Relaxed structures from a DFT study of gaseous RuOCl; name: chlorooxoruthenium

They can include metastable forms and fragments. An ion may have rearranged or come apart. Learned potentials proposed many of the starting structures.

The neutral form of RuOCl (1 Cl, 1 O and 1 Ru atoms, quartet), relaxed in ωB97X-D3(BJ):
3
pbc="F F F"
Ru -0.463 0.214 -0.352
O -0.822 -1.407 -0.266
Cl 1.284 1.193 0.619

The cation of RuOCl (1 Cl, 1 O and 1 Ru atoms, charge +1, singlet), relaxed in ωB97X-D3(BJ):
3
pbc="F F F"
Ru -0.31 0.111 -0.218
O -1.037 -1.253 -0.44
Cl 1.347 1.143 0.657

The anion of RuOCl (1 Cl, 1 O and 1 Ru atoms, charge -1, quintet), relaxed in ωB97X-D3(BJ):
3
pbc="F F F"
Ru -0.147 -0.148 -0.074
O -1.335 -1.312 -0.636
Cl 1.482 1.46 0.71
